Relaxed crystal structures

KCuNpS3 (Cmcm), relaxed in r2SCAN:
{"group": "Cmcm", "cell": {"a": 3.982, "b": 13.917, "c": 10.309}, "sites": [["K", "4c", 0, 0.743, 0.25], ["Cu", "4c", 0, 0.4671, 0.25], ["Np", "4a", 0, 0, 0], ["S", "4c", 0, 0.0611, 0.25], ["S", "8f", 0, 0.3768, 0.0645]]}

BaTmCuS3 (Cmcm), relaxed in r2SCAN:
{"group": "Cmcm", "cell": {"a": 3.973, "b": 13.515, "c": 10.099}, "sites": [["Ba", "4c", 0, 0.744, 0.25], ["Cu", "4c", 0, 0.4677, 0.25], ["Tm", "4a", 0, 0, 0], ["S", "4c", 0, 0.0646, 0.25], ["S", "8f", 0, 0.37, 0.061]]}

BaTmCuS3 (Pnma), relaxed in r2SCAN:
{"group": "Pnma", "cell": {"a": 13.788, "b": 3.972, "c": 10.287}, "sites": [["Ba", "4c", 0.2273, 0.75, 0.5309], ["Tm", "4c", 0.9838, 0.25, 0.1671], ["Cu", "4c", 0.991, 0.75, 0.4086], ["S", "4c", 0.0868, 0.25, 0.3847], ["S", "4c", 0.8663, 0.75, 0.2529], ["S", "4c", 0.0987, 0.75, 0.0701]]}

BaLaCuS3 (Pnma), no spin, relaxed in r2SCAN:
{"group": "Pnma", "cell": {"a": 11.365, "b": 4.244, "c": 11.832}, "sites": [["Ba", "4c", 0.317, 0.25, 0.4914], ["La", "4c", -0.011, 0.25, 0.6814], ["Cu", "4c", 0.2467, 0.25, 0.2082], ["S", "4c", 0.0517, 0.25, 0.1503], ["S", "4c", 0.3876, 0.25, 0.0598], ["S", "4c", 0.2252, 0.25, 0.7945]]}

BaTmCuS3 (P21/m), relaxed in r2SCAN:
{"group": "P2_1/m", "cell": {"a": 8.46, "b": 3.963, "c": 10.379, "beta": 125.18}, "sites": [["Ba", "2e", 0.4525, 0.75, 0.7549], ["Tm", "2e", 0.9867, 0.25, 0.1608], ["Cu", "2e", 0.9905, 0.75, 0.4073], ["S", "2e", 0.1814, 0.25, 0.4731], ["S", "2e", 0.7523, 0.75, 0.1371], ["S", "2e", 0.2066, 0.75, 0.16]]}
